Relaxed structures from a DFT study of Bi on W's site at the coherent twin boundary on (112) in W (Im-3m)

They can include metastable forms and reference structures, such as a clean host or a free molecule. Learned potentials proposed many of the starting structures, and made any amorphous part.

A guest at one site (BiW167), relaxed in r2SCAN with the slip held:
168
Lattice="0 -8.9631 0 8.2331 4.4815 0 0 0 36.4246" pbc="T T T"
W 0.911 -6.722 1.194
W 3.659 -6.722 1.196
W 0.913 -2.241 1.196
W 3.656 -2.241 1.196
W 6.4 -2.241 1.194
W 6.401 2.241 1.198
W 0.001 -4.481 2.49
W 2.747 -4.482 2.487
W 5.491 -4.479 2.487
W 0.001 -0.001 2.49
W 2.747 0 2.487
W 5.491 -0.003 2.487
W 1.834 -6.722 3.774
W 1.835 -2.241 3.785
W 4.578 -2.241 3.786
W 7.321 -2.241 3.778
W 4.579 2.241 3.791
W 7.321 2.241 3.782
W 0.925 -4.473 5.06
W 3.677 -4.484 5.06
W 6.413 -4.484 5.074
W 0.925 -0.008 5.06
W 3.677 0.002 5.06
W 6.413 0.002 5.074
W 2.756 -6.722 6.345
W 8.23 -2.241 6.321
W 2.747 -2.241 6.372
W 5.479 -2.241 6.373
W 5.502 2.241 6.372
W 8.229 2.241 6.373
W 4.581 -4.489 7.642
W 7.308 -4.488 7.643
W 1.858 -4.435 7.612
W 1.858 -0.047 7.612
W 4.581 0.007 7.642
W 7.308 0.006 7.643
Bi 0.858 -6.722 9.022
W 3.73 -6.722 9.022
W 0.894 -2.241 9.022
W 3.643 -2.241 9.022
W 6.259 -2.241 9.022
W 6.402 2.241 9.022
W 4.581 -4.489 10.403
W 7.308 -4.488 10.401
W 1.858 -4.435 10.433
W 1.858 -0.047 10.433
W 4.581 0.007 10.403
W 7.308 0.006 10.401
W 2.756 -6.722 11.7
W 2.747 -2.241 11.673
W 5.479 -2.241 11.672
W 8.23 -2.241 11.724
W 5.502 2.241 11.673
W 8.229 2.241 11.671
W 0.925 -4.473 12.985
W 3.677 -4.484 12.985
W 6.413 -4.484 12.97
W 0.925 -0.008 12.985
W 3.677 0.002 12.985
W 6.413 0.002 12.97
W 1.834 -6.722 14.271
W 1.835 -2.241 14.26
W 4.578 -2.241 14.258
W 7.321 -2.241 14.267
W 4.579 2.241 14.254
W 7.321 2.241 14.263
W 0.001 -4.481 15.555
W 2.747 -4.482 15.558
W 5.491 -4.479 15.557
W 0.001 -0.001 15.555
W 2.747 0 15.558
W 5.491 -0.003 15.557
W 3.659 -6.722 16.848
W 0.913 -2.241 16.849
W 3.656 -2.241 16.849
W 6.401 2.241 16.847
W 0.911 -6.722 16.851
W 6.4 -2.241 16.851
W 1.826 -4.482 18.142
W 4.57 -4.482 18.143
W 7.315 -4.482 18.143
W 1.826 0 18.142
W 4.57 0 18.143
W 7.315 0.001 18.143
W 2.74 -6.722 19.436
W 2.739 -2.241 19.435
W 5.484 -2.241 19.434
W 8.228 -2.241 19.435
W 5.484 2.241 19.436
W 8.228 2.241 19.434
W 0.909 -4.481 20.729
W 3.653 -4.482 20.728
W 6.398 -4.482 20.729
W 0.909 0 20.729
W 3.653 0 20.728
W 6.398 0.001 20.729
W 1.822 -6.722 22.023
W 1.822 -2.241 22.022
W 4.567 -2.241 22.022
W 7.31 -2.241 22.023
W 4.566 2.241 22.022
W 7.31 2.241 22.023
W 2.735 -4.482 23.307
W 5.479 -4.482 23.308
W 8.223 -4.481 23.308
W 2.735 0 23.307
W 5.479 0 23.308
W 8.223 0 23.308
W 0.92 -6.722 24.606
W 3.663 -6.722 24.606
W 0.919 -2.241 24.605
W 3.664 -2.241 24.606
W 6.408 -2.241 24.606
W 6.408 2.241 24.605
W 1.83 -4.481 25.867
W 4.575 -4.482 25.866
W 7.319 -4.482 25.867
W 1.83 0 25.867
W 4.575 0 25.866
W 7.319 0 25.867
W 0.028 -6.722 27.235
W 2.773 -6.722 27.235
W 0.028 -2.241 27.235
W 2.773 -2.241 27.235
W 5.517 -2.241 27.235
W 5.516 2.241 27.235
W 1.83 -4.481 28.602
W 4.575 -4.482 28.603
W 7.319 -4.482 28.602
W 1.83 0 28.602
W 4.575 0 28.603
W 7.319 0 28.602
W 0.92 -6.722 29.863
W 3.663 -6.722 29.863
W 0.919 -2.241 29.864
W 3.664 -2.241 29.864
W 6.408 -2.241 29.864
W 6.408 2.241 29.864
W 2.735 -4.482 31.162
W 5.479 -4.482 31.162
W 8.223 -4.481 31.161
W 2.735 0 31.162
W 5.479 0 31.162
W 8.223 0 31.161
W 1.822 -6.722 32.447
W 1.822 -2.241 32.447
W 4.567 -2.241 32.447
W 7.31 -2.241 32.447
W 4.566 2.241 32.447
W 7.31 2.241 32.447
W 0.909 -4.481 33.741
W 3.653 -4.482 33.741
W 6.398 -4.482 33.74
W 0.909 0 33.741
W 3.653 0 33.741
W 6.398 0.001 33.74
W 2.74 -6.722 35.034
W 2.739 -2.241 35.034
W 5.484 -2.241 35.035
W 8.228 -2.241 35.034
W 5.484 2.241 35.033
W 8.228 2.241 35.035
W 1.826 -4.482 36.327
W 4.57 -4.482 36.327
W 7.315 -4.482 36.326
W 1.826 0 36.327
W 4.57 0 36.327
W 7.315 0.001 36.326

A guest at one site (BiW167), relaxed in r2SCAN with the slip held:
168
Lattice="0 -8.9631 0 8.2331 4.4815 0 0 0 36.4246" pbc="T T T"
W 0.913 -6.721 1.197
W 3.659 -6.723 1.194
W 0.913 -2.242 1.197
W 3.659 -2.24 1.194
W 6.405 -2.243 1.196
W 6.405 2.243 1.196
W 0.002 -4.482 2.486
W 2.748 -4.482 2.489
W 5.491 -4.482 2.49
W 0.004 0 2.487
W 2.749 0 2.479
W 5.487 0 2.499
W 1.838 -6.714 3.779
W 1.838 -2.249 3.779
W 4.589 -2.235 3.776
W 7.321 -2.236 3.783
W 4.589 2.235 3.776
W 7.321 2.236 3.783
W 0.902 0 5.023
W 0.918 -4.482 5.07
W 3.676 -4.482 5.063
W 6.401 -4.482 5.068
W 3.675 0 5.074
W 6.443 0 5.075
W 2.776 -6.666 6.344
W 2.776 -2.297 6.344
W 8.23 -2.254 6.39
W 5.493 -2.238 6.37
W 5.493 2.238 6.37
W 8.23 2.254 6.39
W 1.846 -4.482 7.639
W 4.595 -4.482 7.65
W 4.696 0 7.639
W 7.345 0 7.645
W 7.223 -4.482 7.651
Bi 1.867 0 7.701
W 3.667 -6.7 9.033
W 3.667 -2.263 9.033
W 6.384 -2.232 9.047
W 6.384 2.232 9.047
W 0.867 -6.647 9.074
W 0.867 -2.316 9.074
W 1.82 -4.482 10.403
W 4.572 -4.482 10.391
W 7.321 -4.482 10.414
W 4.573 0 10.403
W 7.312 0 10.412
W 1.829 0 10.466
W 2.746 -6.715 11.681
W 2.746 -2.248 11.681
W 5.485 -2.24 11.675
W 8.222 -2.237 11.678
W 5.485 2.24 11.675
W 8.222 2.237 11.678
W 0.919 -4.482 12.972
W 3.662 -4.482 12.963
W 6.404 -4.482 12.971
W 0.92 0 12.97
W 3.666 0 12.973
W 6.404 0 12.974
W 1.834 -6.721 14.259
W 1.834 -2.242 14.259
W 4.578 -2.241 14.258
W 7.322 -2.243 14.258
W 4.578 2.241 14.258
W 7.322 2.243 14.258
W 5.488 -4.482 15.549
W 0.001 -4.482 15.553
W 2.746 -4.482 15.551
W 0 0 15.557
W 2.744 0 15.552
W 5.491 0 15.551
W 0.915 -6.722 16.847
W 3.66 -6.723 16.845
W 0.915 -2.241 16.847
W 3.66 -2.24 16.845
W 6.404 -2.24 16.847
W 6.404 2.24 16.847
W 1.83 -4.482 18.138
W 4.574 -4.482 18.139
W 7.318 -4.482 18.138
W 1.831 0 18.14
W 4.574 0 18.139
W 7.318 0 18.138
W 0 -6.722 19.432
W 2.745 -6.722 19.432
W 0 -2.241 19.432
W 2.745 -2.241 19.432
W 5.489 -2.241 19.432
W 5.489 2.241 19.432
W 0.914 -4.482 20.725
W 3.658 -4.482 20.725
W 6.403 -4.482 20.726
W 0.914 0 20.725
W 3.659 0 20.725
W 6.403 0 20.725
W 1.827 -6.722 22.02
W 1.827 -2.241 22.02
W 4.571 -2.241 22.019
W 7.315 -2.241 22.019
W 4.571 2.241 22.019
W 7.315 2.241 22.019
W 2.738 -4.482 23.305
W 5.483 -4.482 23.304
W 8.228 -4.482 23.305
W 2.738 0 23.304
W 5.483 0 23.305
W 8.227 0 23.305
W 0.921 -6.722 24.603
W 3.666 -6.723 24.603
W 0.921 -2.241 24.603
W 3.666 -2.241 24.603
W 6.41 -2.24 24.603
W 6.41 2.24 24.603
W 1.832 -4.482 25.865
W 4.576 -4.482 25.865
W 7.319 -4.482 25.864
W 1.832 0 25.865
W 4.575 0 25.865
W 7.32 0 25.866
W 0.02 -6.723 27.232
W 2.764 -6.722 27.232
W 0.02 -2.24 27.232
W 2.764 -2.241 27.232
W 5.51 -2.24 27.233
W 5.51 2.24 27.233
W 1.822 -4.482 28.601
W 4.567 -4.482 28.6
W 7.312 -4.482 28.6
W 1.822 0 28.602
W 4.568 0 28.6
W 7.312 0 28.602
W 0.913 -6.722 29.862
W 3.657 -6.722 29.862
W 0.913 -2.241 29.862
W 3.657 -2.241 29.862
W 6.401 -2.241 29.862
W 6.401 2.241 29.862
W 2.73 -4.482 31.161
W 5.474 -4.482 31.16
W 8.218 -4.482 31.161
W 2.731 0 31.161
W 5.473 0 31.161
W 8.218 0 31.161
W 1.818 -6.722 32.445
W 1.818 -2.241 32.445
W 4.563 -2.241 32.446
W 7.307 -2.24 32.445
W 4.563 2.241 32.446
W 7.307 2.24 32.445
W 0.906 -4.482 33.741
W 3.65 -4.482 33.74
W 6.396 -4.482 33.741
W 0.907 0 33.739
W 3.65 0 33.74
W 6.395 0 33.74
W 2.738 -6.723 35.034
W 2.738 -2.24 35.034
W 5.482 -2.24 35.033
W 8.227 -2.24 35.032
W 5.482 2.24 35.033
W 8.227 2.24 35.032
W 1.827 -4.482 36.326
W 4.57 -4.482 36.328
W 7.314 -4.482 36.325
W 1.825 0 36.329
W 4.573 0 36.327
W 7.312 0 36.329

A guest at one site (BiW167), relaxed in r2SCAN with the slip held:
168
Lattice="0 -8.9631 0 8.2331 4.4815 0 0 0 36.4246" pbc="T T T"
W 0.92 -6.722 1.182
W 3.655 -6.722 1.202
W 0.917 -2.241 1.196
W 3.66 -2.241 1.199
W 6.405 -2.241 1.197
W 6.403 2.241 1.194
W 0.007 -4.471 2.481
W 2.757 -4.487 2.48
W 5.486 -4.489 2.485
W 0.007 -0.01 2.481
W 2.757 0.006 2.48
W 5.486 0.008 2.485
W 7.3 -2.241 3.712
W 1.842 -6.722 3.785
W 1.844 -2.241 3.784
W 4.567 -2.241 3.787
W 4.599 2.241 3.791
W 7.311 2.241 3.782
W 0.95 -4.415 5.041
W 0.95 -0.066 5.041
W 3.671 -4.482 5.073
W 6.407 -4.483 5.083
W 3.671 0 5.073
W 6.407 0.001 5.083
Bi 0.001 -6.722 6.409
W 2.826 -6.722 6.375
W 2.744 -2.241 6.396
W 5.408 -2.241 6.389
W 5.483 2.241 6.386
W 8.229 2.241 6.384
W 7.288 -4.551 7.703
W 1.842 -4.477 7.65
W 4.574 -4.48 7.669
W 1.842 -0.005 7.65
W 4.574 -0.002 7.669
W 7.288 0.07 7.703
W 3.651 -6.722 9.045
W 0.912 -2.241 9.049
W 3.62 -2.241 9.038
W 6.387 2.241 9.033
W 0.934 -6.722 9.096
W 6.347 -2.241 9.069
W 1.837 -4.48 10.407
W 4.574 -4.489 10.409
W 7.324 -4.478 10.419
W 1.837 -0.001 10.407
W 4.574 0.007 10.409
W 7.324 -0.003 10.419
W 0 -6.722 11.681
W 2.744 -6.722 11.678
W 2.743 -2.241 11.673
W 5.491 -2.241 11.658
W 5.489 2.241 11.678
W 8.228 2.241 11.666
W 0.926 -4.481 12.973
W 3.67 -4.479 12.971
W 6.414 -4.48 12.972
W 0.926 0 12.973
W 3.67 -0.003 12.971
W 6.414 -0.002 12.972
W 1.836 -6.722 14.257
W 1.835 -2.241 14.256
W 4.579 -2.241 14.259
W 7.323 -2.241 14.256
W 4.579 2.241 14.259
W 7.325 2.241 14.257
W 0.003 -4.481 15.553
W 2.748 -4.482 15.552
W 5.491 -4.482 15.551
W 0.003 0 15.553
W 2.748 0 15.552
W 5.491 0 15.551
W 0.915 -6.722 16.844
W 3.66 -6.722 16.845
W 0.916 -2.241 16.844
W 3.66 -2.241 16.843
W 6.404 -2.241 16.845
W 6.404 2.241 16.845
W 1.829 -4.481 18.138
W 4.574 -4.481 18.137
W 7.318 -4.481 18.137
W 1.829 0 18.138
W 4.574 0 18.137
W 7.318 0 18.137
W 2.743 -6.722 19.43
W 2.742 -2.241 19.431
W 5.486 -2.241 19.43
W 8.231 -2.241 19.43
W 5.487 2.241 19.43
W 8.231 2.241 19.431
W 0.911 -4.482 20.724
W 3.655 -4.482 20.724
W 6.4 -4.482 20.724
W 0.911 0 20.724
W 3.655 0 20.724
W 6.4 0 20.724
W 1.823 -6.722 22.018
W 1.823 -2.241 22.017
W 4.568 -2.241 22.018
W 7.312 -2.241 22.018
W 4.567 2.241 22.018
W 7.312 2.241 22.018
W 2.735 -4.481 23.303
W 5.479 -4.481 23.303
W 8.223 -4.482 23.303
W 2.735 0 23.303
W 5.479 0 23.303
W 8.223 0 23.303
W 0.917 -6.722 24.601
W 3.661 -6.722 24.601
W 0.917 -2.241 24.601
W 3.661 -2.241 24.601
W 6.405 -2.241 24.601
W 6.406 2.241 24.602
W 1.827 -4.481 25.863
W 4.57 -4.482 25.864
W 7.315 -4.481 25.863
W 1.827 0 25.863
W 4.57 0 25.864
W 7.315 0 25.863
W 0.016 -6.722 27.23
W 2.762 -6.722 27.231
W 0.018 -2.241 27.231
W 2.761 -2.241 27.23
W 5.506 -2.241 27.232
W 5.506 2.241 27.232
W 1.826 -4.482 28.598
W 4.572 -4.482 28.599
W 7.315 -4.482 28.599
W 1.826 0.001 28.598
W 4.572 0 28.599
W 7.315 0 28.599
W 0.918 -6.722 29.861
W 3.661 -6.722 29.861
W 0.917 -2.241 29.86
W 3.661 -2.241 29.861
W 6.406 -2.241 29.861
W 6.406 2.241 29.861
W 2.736 -4.481 31.159
W 5.479 -4.482 31.158
W 8.224 -4.482 31.158
W 2.736 0 31.159
W 5.479 0.001 31.158
W 8.224 0.001 31.158
W 1.822 -6.722 32.444
W 1.822 -2.241 32.445
W 4.568 -2.241 32.445
W 7.312 -2.241 32.442
W 4.568 2.241 32.444
W 7.312 2.241 32.445
W 0.912 -4.482 33.739
W 3.655 -4.482 33.738
W 6.401 -4.482 33.736
W 0.912 0.001 33.739
W 3.655 0 33.738
W 6.401 0.001 33.736
W 2.746 -6.722 35.033
W 0 -2.241 35.033
W 2.743 -2.241 35.032
W 5.486 -2.241 35.029
W 8.229 -2.241 35.035
W 5.486 2.241 35.034
W 1.832 -4.483 36.324
W 4.578 -4.479 36.325
W 7.319 -4.482 36.326
W 1.832 0.001 36.324
W 4.578 -0.003 36.325
W 7.319 0 36.326

A guest at one site (BiW167), relaxed in r2SCAN with the slip held:
168
Lattice="0 -8.9631 0 8.2331 4.4815 0 0 0 36.4246" pbc="T T T"
Bi 0.917 -6.722 1.213
W 3.743 -6.722 1.21
W 0.916 -2.241 1.212
W 3.668 -2.241 1.217
W 6.325 -2.241 1.212
W 6.396 2.241 1.204
W 2.756 -4.479 2.517
W 5.491 -4.481 2.522
W 2.756 -0.002 2.517
W 5.491 -0.001 2.522
W 8.208 0.069 2.548
W 8.208 4.413 2.548
W 1.848 -2.241 3.821
W 4.56 -2.241 3.813
W 7.319 -2.241 3.825
W 4.592 2.241 3.821
W 7.319 2.241 3.819
W 1.859 -6.722 3.888
W 0.922 -4.473 5.112
W 3.673 -4.474 5.111
W 6.404 -4.477 5.114
W 0.922 -0.009 5.112
W 3.673 -0.008 5.111
W 6.404 -0.004 5.114
W 2.741 -6.722 6.407
W 2.745 -2.241 6.406
W 5.493 -2.241 6.396
W 8.225 -2.241 6.418
W 5.487 2.241 6.4
W 8.23 2.241 6.402
W 1.833 -4.48 7.667
W 4.574 -4.484 7.667
W 7.32 -4.482 7.67
W 1.833 -0.001 7.667
W 4.574 0.002 7.667
W 7.32 0 7.67
W 0.901 -6.722 9.035
W 3.647 -6.722 9.036
W 0.901 -2.241 9.037
W 3.646 -2.241 9.034
W 6.388 -2.241 9.034
W 6.39 2.241 9.037
W 1.834 -4.48 10.404
W 4.58 -4.481 10.405
W 7.323 -4.481 10.405
W 1.834 -0.001 10.404
W 4.58 0 10.405
W 7.323 -0.001 10.405
W 2.743 -6.722 11.666
W 2.743 -2.241 11.666
W 5.487 -2.241 11.666
W 8.232 -2.241 11.667
W 5.487 2.241 11.666
W 8.232 2.241 11.666
W 0.925 -4.482 12.964
W 3.67 -4.481 12.964
W 6.414 -4.481 12.965
W 0.925 0 12.964
W 3.67 0 12.964
W 6.414 0 12.965
W 1.837 -6.722 14.249
W 1.836 -2.241 14.25
W 4.581 -2.241 14.249
W 7.325 -2.241 14.249
W 4.581 2.241 14.249
W 7.325 2.241 14.249
W 0.004 -4.482 15.544
W 2.748 -4.481 15.544
W 5.492 -4.481 15.544
W 0.004 0 15.544
W 2.748 0 15.544
W 5.492 0 15.544
W 0.917 -6.722 16.837
W 3.661 -6.722 16.837
W 0.916 -2.241 16.837
W 3.66 -2.241 16.837
W 6.405 -2.241 16.837
W 6.405 2.241 16.837
W 1.83 -4.482 18.13
W 4.574 -4.482 18.13
W 7.319 -4.481 18.13
W 1.83 0 18.13
W 4.574 0 18.13
W 7.319 0 18.13
W 2.743 -6.722 19.423
W -0.001 -2.241 19.423
W 2.744 -2.241 19.423
W 5.488 -2.241 19.423
W 8.232 -2.241 19.423
W 5.488 2.241 19.423
W 0.911 -4.481 20.716
W 3.656 -4.481 20.716
W 6.4 -4.482 20.716
W 0.911 0 20.716
W 3.656 0 20.716
W 6.4 0 20.716
W 1.823 -6.722 22.01
W 1.823 -2.241 22.01
W 4.567 -2.241 22.01
W 7.312 -2.241 22.01
W 4.567 2.241 22.01
W 7.312 2.241 22.01
W 2.734 -4.482 23.295
W 5.478 -4.482 23.295
W 8.223 -4.481 23.295
W 2.734 0 23.295
W 5.478 0 23.295
W 8.223 0 23.295
W 0.915 -6.722 24.594
W 3.66 -6.722 24.593
W 0.916 -2.241 24.594
W 3.66 -2.241 24.593
W 6.405 -2.241 24.594
W 6.405 2.241 24.594
W 1.824 -4.481 25.855
W 4.568 -4.481 25.855
W 7.312 -4.482 25.856
W 1.824 0 25.855
W 4.568 0 25.855
W 7.312 0.001 25.856
W 0.014 -6.722 27.224
W 2.757 -6.722 27.223
W 0.013 -2.241 27.225
W 2.758 -2.241 27.225
W 5.504 -2.241 27.224
W 5.501 2.241 27.223
W 1.825 -4.482 28.593
W 4.569 -4.482 28.589
W 7.315 -4.483 28.591
W 1.825 0 28.593
W 4.569 0.001 28.589
W 7.315 0.001 28.591
W 0.914 -6.722 29.856
W 3.663 -6.722 29.855
W 0.917 -2.241 29.856
W 3.661 -2.241 29.854
W 6.403 -2.241 29.852
W 6.404 2.241 29.858
W 2.737 -4.482 31.152
W 5.482 -4.479 31.153
W 8.224 -4.482 31.154
W 2.737 0.001 31.152
W 5.482 -0.002 31.153
W 8.224 0 31.154
W 1.828 -6.722 32.428
W 1.825 -2.241 32.442
W 4.566 -2.241 32.443
W 7.312 -2.241 32.439
W 4.563 2.241 32.447
W 7.311 2.241 32.439
W 0.915 -4.473 33.729
W 3.665 -4.486 33.727
W 6.395 -4.489 33.73
W 0.915 -0.009 33.729
W 3.665 0.005 33.727
W 6.395 0.008 33.73
W 2.749 -6.722 35.028
W 2.749 -2.241 35.032
W 5.475 -2.241 35.029
W 8.208 -2.241 34.963
W 5.509 2.241 35.037
W 8.22 2.241 35.028
W 4.576 -4.482 36.326
W 7.312 -4.483 36.332
W 1.858 -4.414 36.298
W 1.858 -0.068 36.298
W 4.576 0 36.326
W 7.312 0.002 36.332

A guest at one site (BiW167), relaxed in r2SCAN with the slip held:
168
Lattice="0 -8.9631 0 8.2331 4.4815 0 0 0 36.4246" pbc="T T T"
W 3.667 -6.72 1.221
W 3.667 -2.243 1.221
W 6.403 -2.241 1.226
W 6.403 2.241 1.226
W 0.887 -6.654 1.254
W 0.887 -2.309 1.254
W 2.759 -4.482 2.524
W 5.472 -4.482 2.517
W 8.23 -4.482 2.525
W 5.504 0 2.523
W 8.231 0 2.522
W 2.769 0 2.59
W 1.832 -6.714 3.825
W 1.832 -2.249 3.825
W 4.585 -2.247 3.823
W 7.315 -2.245 3.827
W 4.585 2.247 3.823
W 7.315 2.245 3.827
W 0.922 -4.482 5.102
W 3.668 -4.482 5.106
W 6.417 -4.482 5.097
W 0.919 0 5.116
W 3.672 0 5.105
W 6.414 0 5.101
W 2.741 -6.722 6.403
W 2.741 -2.241 6.403
W 5.484 -2.24 6.405
W 8.228 -2.242 6.406
W 5.484 2.24 6.405
W 8.228 2.242 6.406
W 1.832 -4.482 7.666
W 4.578 -4.482 7.664
W 7.32 -4.482 7.666
W 1.838 0 7.661
W 4.577 0 7.671
W 7.321 0 7.667
W 0.902 -6.723 9.034
W 3.646 -6.721 9.037
W 0.902 -2.24 9.034
W 3.646 -2.242 9.037
W 6.391 -2.241 9.036
W 6.391 2.241 9.036
W 1.838 -4.482 10.404
W 4.581 -4.482 10.403
W 7.325 -4.482 10.404
W 1.837 0 10.403
W 4.582 0 10.404
W 7.327 0 10.403
W 0 -6.722 11.665
W 2.745 -6.723 11.665
W 0 -2.241 11.665
W 2.745 -2.24 11.665
W 5.489 -2.241 11.665
W 5.489 2.241 11.665
W 0.927 -4.482 12.964
W 3.671 -4.482 12.964
W 6.416 -4.482 12.963
W 0.927 0 12.963
W 3.671 0 12.964
W 6.416 0 12.964
W 1.837 -6.722 14.248
W 1.837 -2.241 14.248
W 4.582 -2.241 14.248
W 7.326 -2.241 14.248
W 4.582 2.241 14.248
W 7.326 2.241 14.248
W 0.005 -4.482 15.542
W 2.749 -4.482 15.543
W 5.493 -4.482 15.543
W 0.004 0 15.543
W 2.749 0 15.543
W 5.493 0 15.543
W 0.917 -6.722 16.836
W 3.661 -6.722 16.836
W 0.917 -2.241 16.836
W 3.661 -2.241 16.836
W 6.405 -2.241 16.836
W 6.405 2.241 16.836
W 1.83 -4.482 18.128
W 4.574 -4.482 18.128
W 7.318 -4.482 18.129
W 1.83 0 18.128
W 4.574 0 18.128
W 7.318 0 18.129
W 2.743 -6.722 19.421
W 2.743 -2.241 19.421
W 5.487 -2.241 19.421
W 8.231 -2.241 19.421
W 5.487 2.241 19.421
W 8.231 2.241 19.421
W 0.91 -4.482 20.714
W 3.655 -4.482 20.715
W 6.399 -4.482 20.714
W 0.911 0 20.714
W 3.655 0 20.714
W 6.399 0 20.714
W 1.822 -6.722 22.009
W 1.822 -2.241 22.009
W 4.566 -2.241 22.009
W 7.311 -2.241 22.009
W 4.566 2.241 22.009
W 7.311 2.241 22.009
W 2.732 -4.482 23.293
W 5.477 -4.482 23.293
W 8.221 -4.482 23.293
W 2.732 0 23.294
W 5.477 0 23.294
W 8.221 0 23.293
W 0.914 -6.723 24.592
W 3.659 -6.722 24.592
W 0.914 -2.24 24.592
W 3.659 -2.241 24.592
W 6.403 -2.241 24.591
W 6.403 2.241 24.591
W 1.821 -4.482 25.853
W 4.565 -4.482 25.854
W 7.311 -4.482 25.853
W 1.823 0 25.854
W 4.568 0 25.853
W 7.311 0 25.854
W 0.013 -6.721 27.22
W 2.757 -6.723 27.223
W 0.013 -2.242 27.22
W 2.757 -2.24 27.223
W 5.502 -2.24 27.221
W 5.502 2.24 27.221
W 1.828 -4.482 28.591
W 4.571 -4.482 28.59
W 7.315 -4.482 28.586
W 1.821 0 28.596
W 4.572 0 28.591
W 7.314 0 28.593
W 0.918 -6.722 29.854
W 3.664 -6.723 29.851
W 0.918 -2.241 29.854
W 3.664 -2.24 29.851
W 6.409 -2.242 29.852
W 6.409 2.242 29.852
W 2.741 0 31.141
W 2.737 -4.482 31.155
W 5.478 -4.482 31.156
W 8.22 -4.482 31.152
W 5.475 0 31.16
W 8.224 0 31.151
W 1.827 -6.714 32.432
W 1.827 -2.249 32.432
W 4.577 -2.237 32.43
W 7.307 -2.234 32.434
W 4.577 2.237 32.43
W 7.307 2.234 32.434
W 0.9 -4.482 33.733
W 3.662 -4.482 33.735
W 6.388 -4.482 33.734
W 0.89 0 33.667
W 3.663 0 33.731
W 6.421 0 33.74
W 2.773 -6.654 35.003
W 2.773 -2.309 35.003
W 5.489 -2.241 35.031
W 8.225 -2.238 35.036
W 5.489 2.241 35.031
W 8.225 2.238 35.036
W 1.83 -4.482 36.341
W 4.582 -4.482 36.346
W 7.238 -4.482 36.343
Bi 1.83 0 36.341
W 4.655 0 36.338
W 7.311 0 36.335
